Relaxed structures from a DFT study of interstitial H in amorphous In-Ga-Zn oxide (In:Ga:Zn = 1:1:2)

They can include metastable forms and reference structures, such as a clean host or a free molecule. Learned potentials proposed many of the starting structures, and made any amorphous part.

A periodic cell (Ga18HIn18O90Zn36, charge +1), relaxed in r2SCAN:
163
Lattice="12.7859 0 0 0 12.7859 0 0 0 12.7859" pbc="T T T"
O 5.977 6.293 0.018
O 11.026 7.552 0.046
Ga 12.657 8.447 0.186
In 4.847 10.22 0.188
Zn 11.059 11.367 0.262
O 12.691 10.274 0.395
O 3.013 5.584 0.497
O 4.863 12.287 0.545
In 11.397 1.993 0.599
Zn 8.491 3.202 0.722
O 6.848 9.631 0.7
O 9.627 10.162 0.724
Zn 7.247 7.639 0.773
O 6.654 2.573 0.984
In 10.416 5.607 0.963
O 7.931 12.554 1.041
O 1.455 12.691 1.225
In 1.158 5.69 1.315
O 11.144 0.121 1.43
Ga 1.271 10.888 1.443
Zn 6.287 0.649 1.537
O 10.258 3.489 1.549
O 3.036 10.306 1.484
Ga 8.083 10.811 1.503
O 0.787 7.733 1.586
In 4.546 6.415 1.684
O 8.924 6.99 1.688
Zn 10.027 8.579 1.704
O 0.262 2.499 1.853
O 11.969 5.612 2.336
Zn 4.072 11.858 2.465
O 6.284 7.274 2.573
O 4.785 4.613 2.677
Zn 6.296 3.446 2.887
In 1.44 1.077 2.974
O 8.018 4.298 3.045
Zn 12.51 3.832 3.135
O 1.645 4.65 3.073
Ga 10.925 0.286 3.2
O 3.219 2.134 3.183
Zn 7.906 6.182 3.188
O 3.186 7.247 3.182
Zn 12.38 7.281 3.208
O 0.93 10.319 3.174
O 5.543 0.162 3.271
O 11.1 8.678 3.287
O 8.02 10.199 3.265
In 2.952 9.279 3.395
O 4.954 10.117 3.433
Zn 9.669 3.445 3.489
Ga 3.332 3.906 3.477
O 9.533 1.408 3.634
O 2.812 12.469 3.933
Ga 12.1 10.048 3.972
O 10.758 11.403 4.018
O 12.429 0.91 4.109
In 6.373 8.673 4.072
Zn 2.106 6.154 4.375
Ga 4.301 1.126 4.484
O 11.206 3.909 4.543
O 5.592 2.611 4.568
Ga 9.069 10.78 4.626
Zn 6.006 11.508 4.671
O 8.056 7.292 4.824
O 0.331 6.651 4.943
O 3.164 4.682 5.22
Ga 8.867 1.138 5.299
O 2.873 9.608 5.47
O 8.228 12.239 5.508
Zn 11.586 5.457 5.561
O 12.538 9.6 5.7
O 6.783 9.94 5.696
Zn 2.964 11.541 5.679
O 5.125 7.444 5.809
O 4.826 12.457 5.842
Ga 12.161 1.109 5.898
O 8.089 2.675 5.915
O 3.342 1.742 6.019
Zn 9.361 8.045 6.117
Ga 6.293 3.101 6.162
Zn 7.018 6.509 6.243
O 9.663 9.97 6.182
Zn 4.488 5.633 6.262
O 10.374 1.38 6.468
Ga 3.768 8.497 6.605
O 6.294 4.859 6.731
O 10.983 7.128 6.674
In 0.361 7.889 6.664
O 0.544 2.217 6.794
O 12.684 12.429 6.83
In 2.508 3.394 6.873
Zn 9.482 3.399 6.932
In 11.59 10.741 7.111
O 10.932 4.5 7.247
O 2.355 7.438 7.167
Zn 8.457 11.339 7.311
Ga 6.548 9.25 7.384
In 4.308 0.654 7.631
O 1.012 4.711 7.645
O 7.736 7.793 7.574
O 2.613 11.897 7.621
O 5.721 2.335 7.772
Zn 1.275 0.646 7.947
O 3.778 4.872 7.967
O 4.802 9.213 7.962
In 12.373 3.349 8.285
O 10.191 11.553 8.392
In 9.958 0.832 8.535
O 0.277 9.889 8.509
O 7.907 0.284 8.59
O 2.774 1.958 8.594
In 10.989 6.134 8.578
O 7.321 10.422 8.562
O 9.114 2.785 8.809
In 2.139 6.026 8.763
O 0.053 7.132 8.774
Ga 1.717 11.002 9.007
Zn 5.293 4.803 9.131
O 11.767 1.536 9.209
In 7.103 2.118 9.283
O 5.103 12.42 9.316
Zn 7.804 7.257 9.429
Zn 4.538 10.434 9.457
Ga 6.912 11.85 9.733
Ga 12.541 8.675 9.816
O 1.075 12.541 9.801
O 9.435 6.168 9.876
O 6.201 6.278 9.944
O 11.556 4.332 10
O 10.772 9.003 10.117
O 2.778 10.046 10.107
Ga 3.127 2.617 10.246
Zn 10.075 10.816 10.229
O 3.204 6.695 10.388
O 1.903 4.005 10.5
Ga 12.373 0.439 10.57
O 7.313 3.738 10.633
In 9.534 3.854 10.626
O 4.605 3.697 10.746
O 5.764 10.639 11.003
O 8.367 11.509 10.952
O 6.64 1.054 11.12
Zn 0.178 3.65 11.217
Zn 5.084 7.204 11.211
Zn 2.606 8.438 11.194
Zn 9.863 7.703 11.281
O 7.966 8.018 11.315
O 0.682 8.21 11.325
O 11.111 12.137 11.252
Zn 4.876 0.109 11.421
O 3.325 1.318 11.519
Zn 3.253 5.067 11.521
Zn 7.238 5.505 11.574
Zn 7.526 9.844 11.576
O 0.111 1.757 11.83
Zn 5.999 2.861 11.944
H 12.499 5.831 11.884
O 9.599 2.067 12.028
Zn 8.434 0.431 12.057
O 8.958 4.909 12.388
O 4.147 8.402 12.365
Zn 1.829 0.936 12.524
O 12.559 5.092 12.509

A periodic cell (Ga18HIn18O90Zn36, charge +1), relaxed in HSE06:
163
Lattice="12.7859 0 0 0 12.7859 0 0 0 12.7859" pbc="T T T"
O 5.976 6.297 0.03
O 11.024 7.551 0.033
Ga 12.656 8.443 0.165
In 4.847 10.213 0.211
Zn 11.079 11.362 0.274
O 12.709 10.262 0.408
O 3.027 5.601 0.501
In 11.386 1.98 0.617
O 4.866 12.264 0.579
Zn 8.495 3.206 0.714
O 6.85 9.635 0.692
O 9.638 10.162 0.737
Zn 7.242 7.644 0.779
O 6.66 2.56 0.987
In 10.417 5.613 0.953
O 7.931 12.542 1.038
O 1.474 12.67 1.246
In 1.172 5.701 1.306
O 11.146 0.119 1.445
O 10.265 3.496 1.537
O 3.043 10.287 1.502
Ga 8.094 10.804 1.497
Ga 1.282 10.868 1.464
Zn 6.294 0.633 1.553
O 0.784 7.723 1.558
In 4.555 6.391 1.708
O 8.928 6.989 1.679
Zn 10.038 8.574 1.706
O 0.243 2.471 1.873
O 11.97 5.617 2.309
Zn 4.063 11.87 2.474
O 6.276 7.282 2.577
O 4.77 4.602 2.694
Zn 6.294 3.446 2.889
In 1.438 1.068 2.977
O 8.013 4.305 3.037
Zn 12.5 3.844 3.115
O 1.643 4.658 3.053
Ga 10.949 0.284 3.214
O 3.197 2.135 3.202
Zn 7.911 6.191 3.186
O 3.182 7.249 3.173
Zn 12.39 7.28 3.185
O 0.941 10.29 3.187
O 5.537 0.167 3.285
O 11.117 8.678 3.286
O 8.037 10.205 3.263
In 2.982 9.273 3.403
O 4.97 10.109 3.429
Zn 9.659 3.439 3.475
Ga 3.313 3.901 3.487
O 9.557 1.401 3.642
O 2.805 12.477 3.938
Ga 12.109 10.041 3.982
O 10.775 11.399 4.017
O 12.446 0.901 4.13
In 6.406 8.695 4.055
Zn 2.097 6.153 4.365
Ga 4.296 1.133 4.492
O 11.191 3.927 4.525
O 5.596 2.6 4.57
Ga 9.084 10.792 4.622
Zn 5.982 11.509 4.676
O 8.051 7.313 4.814
O 0.321 6.653 4.937
O 3.133 4.676 5.225
Ga 8.887 1.141 5.301
O 2.898 9.618 5.46
O 8.257 12.246 5.51
Zn 11.562 5.461 5.553
O 12.528 9.598 5.716
O 6.775 9.946 5.692
Zn 2.957 11.55 5.687
O 5.105 7.442 5.808
O 4.813 12.472 5.843
Ga 12.176 1.117 5.913
O 8.108 2.675 5.906
O 3.35 1.764 6.032
Ga 6.314 3.099 6.149
Zn 9.349 8.057 6.121
Zn 4.499 5.61 6.23
Zn 6.989 6.548 6.232
O 9.672 9.979 6.176
O 10.387 1.392 6.473
O 6.301 4.863 6.647
In 0.331 7.879 6.649
Ga 3.768 8.501 6.602
O 10.964 7.114 6.669
O 0.544 2.225 6.821
O 12.68 12.436 6.84
In 2.519 3.398 6.902
Zn 9.492 3.396 6.943
In 11.595 10.754 7.114
O 2.329 7.47 7.157
O 10.949 4.497 7.258
Zn 8.469 11.336 7.307
Ga 6.54 9.268 7.38
In 4.321 0.675 7.622
O 7.717 7.808 7.572
O 2.606 11.91 7.625
O 1.038 4.689 7.711
O 5.751 2.345 7.767
Zn 1.29 0.657 7.955
O 3.786 4.893 7.957
O 4.801 9.212 7.958
In 12.371 3.352 8.303
O 10.197 11.569 8.381
In 9.963 0.842 8.522
O 0.255 9.914 8.521
O 7.927 0.306 8.591
O 2.805 1.958 8.603
In 10.983 6.131 8.572
O 7.308 10.444 8.551
In 2.158 6.064 8.727
O 0.031 7.145 8.749
O 9.114 2.791 8.816
Ga 1.699 11.018 9.001
O 11.75 1.546 9.225
Zn 5.243 4.798 9.181
In 7.111 2.124 9.282
O 5.122 12.425 9.264
Zn 7.793 7.244 9.421
Zn 4.531 10.467 9.435
Ga 6.919 11.881 9.714
Ga 12.525 8.681 9.802
O 1.059 12.552 9.802
O 9.438 6.174 9.86
O 11.546 4.319 10.012
O 6.198 6.256 9.958
O 10.765 9.008 10.114
O 2.772 10.054 10.071
Zn 10.074 10.826 10.218
Ga 3.134 2.566 10.277
O 3.182 6.669 10.386
Ga 12.357 0.439 10.574
In 9.537 3.84 10.633
O 1.906 3.921 10.567
O 7.324 3.712 10.657
O 4.598 3.667 10.763
O 8.359 11.506 10.935
O 5.728 10.714 11.019
O 6.639 1.034 11.097
Zn 0.162 3.635 11.236
Zn 5.082 7.19 11.226
Zn 2.604 8.448 11.156
Zn 9.847 7.716 11.271
O 7.95 8.039 11.288
O 0.675 8.225 11.303
O 11.118 12.122 11.258
Zn 4.893 0.048 11.432
O 3.333 1.253 11.526
Zn 3.214 5.041 11.528
Zn 7.236 5.495 11.579
Zn 7.482 9.86 11.555
O 0.09 1.735 11.853
Zn 6.002 2.823 11.946
H 12.522 5.832 11.881
O 9.604 2.063 12.034
Zn 8.428 0.421 12.054
O 4.15 8.439 12.313
O 8.974 4.914 12.376
Zn 1.815 0.914 12.528
O 12.586 5.1 12.507

A periodic cell (Ga18HIn18O90Zn36, net moment 1 μB), relaxed in r2SCAN:
163
Lattice="12.7859 0 0 0 12.7859 0 0 0 12.7859" pbc="T T T"
O 11.044 7.525 0.027
Ga 12.659 8.447 0.16
In 4.875 10.241 0.171
Zn 11.067 11.444 0.256
O 12.659 10.282 0.435
In 11.384 2.159 0.546
O 3.135 5.584 0.512
O 4.852 12.299 0.503
Zn 8.406 3.069 0.604
Zn 7.29 7.63 0.728
O 6.87 9.631 0.69
O 9.657 10.189 0.738
In 10.339 5.498 0.862
O 6.566 2.585 0.99
O 7.902 12.548 1.045
In 1.24 5.722 1.241
O 1.501 12.688 1.275
O 11.117 0.241 1.372
Ga 1.27 10.886 1.445
Zn 6.253 0.65 1.511
O 3.046 10.323 1.482
Ga 8.097 10.809 1.506
O 0.828 7.759 1.556
Zn 10.061 8.543 1.627
O 10.004 3.445 1.656
In 4.613 6.431 1.709
O 8.949 6.942 1.656
O 0.268 2.504 1.868
O 12.024 5.573 2.119
Zn 4.028 11.882 2.438
O 6.346 7.295 2.564
O 4.823 4.631 2.708
Zn 6.317 3.448 2.908
In 1.434 1.098 3.002
O 1.682 4.712 3.042
Zn 12.558 3.883 3.088
Zn 12.383 7.224 3.109
O 5.511 0.151 3.241
Ga 10.92 0.325 3.152
O 3.214 2.163 3.209
Zn 7.951 6.209 3.197
O 3.232 7.267 3.186
O 11.116 8.636 3.236
O 0.942 10.313 3.176
O 8.008 10.231 3.274
O 7.944 4.34 3.406
In 2.961 9.291 3.385
O 4.966 10.112 3.427
Ga 3.348 3.937 3.475
Zn 9.618 3.458 3.56
O 9.542 1.417 3.697
Ga 12.09 10.023 3.926
O 10.762 11.402 3.931
O 2.812 12.491 3.949
O 12.413 0.913 4.105
In 6.395 8.681 4.076
O 11.231 4.007 4.446
Zn 2.142 6.183 4.383
Ga 4.314 1.129 4.485
O 5.638 2.564 4.574
Ga 9.088 10.809 4.611
Zn 5.99 11.496 4.642
O 8.1 7.345 4.82
O 0.337 6.672 4.874
O 3.213 4.714 5.221
Ga 8.917 1.139 5.37
Zn 11.582 5.499 5.537
O 2.89 9.621 5.464
O 8.264 12.245 5.532
O 12.533 9.601 5.662
O 6.797 9.953 5.696
Zn 2.978 11.555 5.679
O 5.176 7.453 5.799
O 4.849 12.461 5.835
Ga 12.179 1.106 5.897
O 3.375 1.75 6.028
O 8.117 2.632 6.045
Zn 9.393 8.076 6.117
Ga 6.323 3.091 6.162
Zn 7.084 6.501 6.216
O 9.7 9.996 6.162
Zn 4.549 5.638 6.304
O 10.418 1.387 6.526
In 0.401 7.902 6.612
Ga 3.811 8.504 6.575
O 0.587 2.225 6.747
O 6.353 4.856 6.678
O 11.013 7.15 6.651
O 12.743 12.423 6.792
In 2.586 3.419 6.876
Zn 9.466 3.423 7.061
O 2.401 7.419 7.092
In 11.622 10.759 7.088
O 10.948 4.509 7.184
Zn 8.501 11.353 7.315
Ga 6.582 9.24 7.374
O 1.081 4.75 7.548
In 4.34 0.665 7.634
O 7.779 7.79 7.574
O 2.653 11.921 7.609
O 5.752 2.316 7.77
Zn 1.303 0.672 7.926
O 4.831 9.217 7.943
O 3.867 4.874 8.018
In 12.45 3.381 8.22
O 10.231 11.576 8.379
In 11.034 6.152 8.545
O 0.312 9.914 8.461
O 7.354 10.427 8.542
O 7.958 0.29 8.629
In 10.007 0.855 8.609
O 2.782 1.981 8.597
In 2.182 6.041 8.725
O 0.107 7.176 8.713
O 9.172 2.825 8.949
Ga 1.737 11.031 8.981
O 11.818 1.593 9.205
Zn 5.381 4.702 9.248
In 7.146 2.111 9.298
O 5.129 12.418 9.32
Zn 7.829 7.244 9.439
Zn 4.566 10.429 9.44
Ga 6.931 11.827 9.732
O 11.686 4.477 9.809
Ga 12.562 8.701 9.762
O 1.076 12.559 9.751
O 9.483 6.169 9.876
O 6.151 6.391 9.914
O 10.787 9.011 10.055
O 2.804 10.081 10.076
Zn 10.122 10.834 10.217
Ga 3.016 2.614 10.283
O 6.988 3.844 10.418
O 1.817 4.046 10.449
O 3.151 6.742 10.39
Ga 12.428 0.505 10.584
In 9.755 3.904 10.73
O 4.444 3.707 10.842
O 8.393 11.495 10.946
O 5.81 10.602 10.973
O 6.607 1.093 11.144
Zn 5.046 7.263 11.196
Zn 9.926 7.699 11.24
Zn 2.592 8.497 11.181
O 11.157 12.16 11.216
Zn 0.142 4.033 11.311
O 8.03 8.013 11.333
O 0.683 8.342 11.296
Zn 4.841 0.153 11.391
O 3.256 1.29 11.518
Zn 3.196 5.116 11.505
Zn 7.154 5.518 11.499
Zn 7.565 9.829 11.57
O 0.155 1.796 11.822
Zn 5.907 2.892 11.924
O 9.479 2.019 11.988
Zn 8.398 0.395 12.051
O 11.349 4.093 12.329
H 0.641 5.333 12.326
O 8.727 4.829 12.354
O 4.121 8.455 12.35
Zn 1.764 0.99 12.581
O 5.962 6.356 12.782

A periodic cell (Ga18HIn18O90Zn36, net moment 1 μB), relaxed in HSE06:
163
Lattice="12.7859 0 0 0 12.7859 0 0 0 12.7859" pbc="T T T"
O 5.999 6.33 0.012
O 11.044 7.521 0.022
O 0.141 4.432 0.146
Ga 12.652 8.454 0.127
In 4.854 10.248 0.174
Zn 11.076 11.383 0.246
O 12.692 10.277 0.401
In 11.345 1.987 0.547
O 3.071 5.687 0.463
O 4.856 12.298 0.533
Zn 8.485 3.22 0.687
O 6.852 9.663 0.673
O 9.636 10.18 0.713
H 0.308 3.663 0.774
Zn 7.258 7.675 0.757
O 6.65 2.584 0.973
In 10.389 5.62 0.984
O 7.926 12.565 1.017
O 1.481 12.691 1.222
In 1.243 5.806 1.324
O 11.145 0.139 1.419
Ga 1.275 10.886 1.441
Zn 6.284 0.657 1.518
O 10.244 3.493 1.533
O 3.041 10.311 1.477
Ga 8.095 10.828 1.48
O 0.777 7.788 1.552
In 4.585 6.422 1.689
O 8.927 7.024 1.679
Zn 10.053 8.597 1.682
O 0.207 2.494 1.864
O 11.954 5.677 2.308
Zn 4.055 11.885 2.443
O 6.287 7.312 2.567
O 4.77 4.623 2.665
Zn 6.296 3.468 2.867
In 1.438 1.088 2.953
O 8.008 4.338 3.039
O 1.64 4.683 3.045
Zn 12.492 3.906 3.118
O 3.163 7.258 3.139
O 5.528 0.182 3.249
Ga 10.948 0.316 3.187
O 3.194 2.161 3.171
Zn 7.914 6.221 3.185
Zn 12.373 7.32 3.192
O 8.031 10.241 3.248
O 0.945 10.329 3.172
O 11.109 8.725 3.273
In 2.978 9.286 3.376
O 4.966 10.127 3.408
Zn 9.651 3.455 3.468
Ga 3.316 3.928 3.466
O 9.549 1.419 3.623
O 2.809 12.504 3.915
In 6.404 8.717 4.048
Ga 12.113 10.08 3.968
O 10.775 11.434 4.002
O 12.447 0.929 4.104
Zn 2.102 6.174 4.377
Ga 4.295 1.151 4.462
O 5.6 2.614 4.542
O 11.183 3.952 4.521
Ga 9.087 10.817 4.605
Zn 5.99 11.533 4.644
O 8.06 7.345 4.804
O 0.322 6.677 4.924
O 3.154 4.698 5.202
Ga 8.89 1.161 5.287
O 2.903 9.634 5.435
O 8.25 12.268 5.491
Zn 11.569 5.481 5.561
O 12.535 9.619 5.695
O 6.775 9.974 5.675
Zn 2.964 11.567 5.659
O 5.117 7.464 5.779
O 4.819 12.491 5.815
Ga 12.175 1.136 5.891
O 8.113 2.7 5.881
O 3.352 1.782 6
Ga 6.317 3.116 6.122
Zn 9.362 8.078 6.118
Zn 4.507 5.635 6.224
Zn 7.006 6.564 6.218
O 9.673 10.003 6.157
O 10.387 1.404 6.454
O 6.31 4.881 6.62
In 0.343 7.901 6.641
Ga 3.772 8.516 6.578
O 10.973 7.14 6.67
O 0.549 2.241 6.794
O 12.687 12.449 6.805
In 2.521 3.417 6.87
Zn 9.489 3.425 6.933
O 2.347 7.469 7.126
In 11.599 10.771 7.097
O 10.953 4.517 7.258
Zn 8.471 11.365 7.291
Ga 6.545 9.288 7.359
In 4.325 0.692 7.595
O 1.034 4.722 7.638
O 7.723 7.831 7.556
O 2.613 11.929 7.593
O 5.755 2.353 7.735
Zn 1.291 0.676 7.926
O 3.794 4.904 7.939
O 4.805 9.233 7.931
In 12.39 3.379 8.29
O 10.2 11.587 8.363
In 9.961 0.865 8.512
O 0.266 9.929 8.494
O 7.311 10.464 8.531
O 7.921 0.325 8.575
O 2.811 1.976 8.57
In 11.006 6.153 8.579
In 2.154 6.062 8.718
O 0.061 7.163 8.738
O 9.112 2.814 8.799
Ga 1.71 11.034 8.97
O 11.756 1.567 9.194
Zn 5.249 4.83 9.169
In 7.111 2.152 9.263
O 5.117 12.446 9.253
Zn 7.807 7.266 9.405
Zn 4.545 10.482 9.412
Ga 6.918 11.895 9.7
O 9.432 6.175 9.845
Ga 12.538 8.698 9.783
O 1.063 12.565 9.767
O 6.205 6.291 9.935
O 11.566 4.363 10.019
O 2.788 10.089 10.05
O 10.775 9.013 10.105
Ga 3.135 2.616 10.233
Zn 10.078 10.832 10.196
O 1.927 4.013 10.436
O 3.204 6.709 10.353
Ga 12.361 0.452 10.54
O 7.323 3.744 10.641
In 9.543 3.876 10.613
O 4.597 3.702 10.75
O 8.364 11.524 10.915
O 5.752 10.715 10.985
O 6.63 1.064 11.08
Zn 2.623 8.478 11.127
Zn 0.204 3.703 11.175
Zn 5.087 7.215 11.21
O 11.121 12.132 11.228
Zn 9.874 7.692 11.254
O 7.976 8.05 11.284
O 0.702 8.3 11.285
Zn 4.875 0.101 11.391
O 3.316 1.303 11.489
Zn 3.205 5.083 11.502
Zn 7.503 9.87 11.535
Zn 7.251 5.53 11.557
O 0.093 1.726 11.818
Zn 6 2.861 11.927
Zn 8.411 0.437 12.026
O 9.579 2.078 12.004
O 4.162 8.472 12.294
O 8.98 4.934 12.374
Zn 1.8 0.908 12.474

A periodic cell (Ga18HIn18O90Zn36, charge -1), relaxed in r2SCAN:
163
Lattice="12.7859 0 0 0 12.7859 0 0 0 12.7859" pbc="T T T"
O 11.052 7.549 0.007
Ga 12.65 8.492 0.146
In 4.885 10.225 0.228
Zn 11.037 11.471 0.257
O 12.659 10.339 0.43
O 4.824 12.3 0.449
In 11.426 2.169 0.544
O 3.161 5.538 0.532
Zn 8.424 3.028 0.614
Zn 7.318 7.594 0.708
O 6.878 9.61 0.698
O 9.665 10.181 0.749
In 10.361 5.428 0.854
O 6.568 2.559 0.979
O 7.886 12.526 1.046
In 1.269 5.824 1.227
O 11.168 0.234 1.411
O 1.756 12.669 1.387
Zn 6.231 0.625 1.498
O 3.036 10.312 1.482
Ga 8.103 10.789 1.515
Ga 1.256 10.881 1.472
O 8.979 6.894 1.638
O 0.817 7.848 1.569
Zn 10.067 8.512 1.609
O 10.01 3.401 1.669
In 4.647 6.39 1.705
O 0.289 2.5 1.893
O 12.051 5.603 2.088
Zn 3.766 12.119 2.245
O 6.387 7.246 2.543
O 4.847 4.609 2.741
Zn 6.339 3.418 2.924
O 1.689 4.738 3.013
In 1.389 1.137 3.07
Zn 12.571 3.918 3.067
Zn 12.371 7.231 3.115
O 3.227 7.252 3.148
O 5.369 0.105 3.159
Ga 10.896 0.323 3.179
O 3.202 2.168 3.218
Zn 7.977 6.159 3.18
O 11.098 8.637 3.237
O 0.929 10.335 3.198
O 8.022 10.214 3.276
In 3.002 9.285 3.363
O 5.013 9.987 3.377
Ga 3.336 3.946 3.454
O 7.94 4.314 3.47
Zn 9.634 3.449 3.576
O 9.516 1.402 3.727
Ga 12.069 10.028 3.923
O 10.74 11.4 3.956
O 2.748 12.524 4
O 12.373 0.931 4.149
In 6.444 8.625 4.069
O 11.265 3.993 4.45
Zn 2.149 6.188 4.372
Ga 4.3 1.112 4.484
Zn 5.816 11.403 4.54
O 5.689 2.476 4.569
Ga 9.052 10.814 4.641
O 8.12 7.315 4.812
O 0.349 6.68 4.872
O 3.202 4.706 5.215
Ga 8.923 1.147 5.411
O 2.914 9.62 5.439
Zn 11.619 5.468 5.55
O 8.292 12.254 5.581
O 12.53 9.605 5.655
O 6.801 9.957 5.666
Zn 2.926 11.555 5.678
O 5.18 7.432 5.78
O 4.836 12.442 5.809
Ga 12.168 1.142 5.941
O 3.389 1.763 6.034
O 8.131 2.629 6.106
Zn 9.401 8.073 6.094
Ga 6.333 3.067 6.152
Zn 7.094 6.481 6.213
O 9.694 9.987 6.176
Zn 4.552 5.62 6.288
O 10.419 1.406 6.579
O 6.343 4.838 6.633
O 11.019 7.149 6.623
In 0.406 7.91 6.609
Ga 3.831 8.5 6.552
O 0.581 2.238 6.81
O 12.734 12.437 6.802
In 2.588 3.419 6.888
Zn 9.51 3.416 7.087
O 2.413 7.436 7.086
In 11.612 10.768 7.07
O 10.987 4.5 7.204
Ga 6.603 9.256 7.348
Zn 8.505 11.382 7.343
O 1.097 4.769 7.536
In 4.344 0.654 7.62
O 7.775 7.789 7.557
O 2.65 11.921 7.596
O 5.761 2.288 7.759
Zn 1.304 0.674 7.946
O 4.851 9.217 7.917
O 3.876 4.878 8.019
In 12.499 3.419 8.319
O 0.31 9.9 8.422
O 10.242 11.585 8.384
In 10.995 6.19 8.518
O 7.357 10.427 8.547
O 2.787 1.975 8.606
O 7.98 0.292 8.655
In 10.034 0.86 8.666
In 2.196 6.056 8.715
O 0.108 7.182 8.7
O 9.191 2.833 8.989
Ga 1.738 11.007 8.951
O 11.819 1.638 9.304
In 7.159 2.117 9.291
Zn 5.348 4.688 9.287
O 5.129 12.395 9.297
Zn 7.805 7.25 9.43
Zn 4.585 10.399 9.435
Ga 12.556 8.706 9.74
Ga 6.929 11.83 9.743
O 1.045 12.515 9.717
O 11.69 4.614 9.803
O 9.451 6.2 9.855
O 6.136 6.396 9.909
O 10.77 8.98 10.008
O 2.813 10.055 10.031
Zn 10.091 10.79 10.199
Ga 2.964 2.614 10.303
O 6.909 3.835 10.395
O 1.772 4.046 10.428
O 3.139 6.744 10.4
Ga 12.426 0.441 10.614
In 9.859 3.855 10.766
O 4.397 3.692 10.878
O 5.795 10.599 10.985
O 8.38 11.473 10.952
O 6.605 1.071 11.125
Zn 5.048 7.247 11.217
Zn 9.922 7.676 11.228
Zn 2.598 8.507 11.182
O 11.116 12.105 11.191
Zn 4.828 0.132 11.342
Zn 0.158 4.532 11.332
O 8.025 8.007 11.348
O 0.683 8.444 11.284
O 3.245 1.26 11.498
Zn 3.162 5.113 11.511
Zn 7.18 5.494 11.47
Zn 7.54 9.815 11.573
O 0.157 1.556 11.948
Zn 5.883 2.873 11.922
Zn 8.39 0.377 12.049
O 9.49 1.979 11.989
H 0.701 5.837 12.217
O 11.405 4.068 12.319
O 8.743 4.786 12.322
O 4.123 8.454 12.356
Zn 1.806 0.949 12.632
O 5.983 6.324 12.768
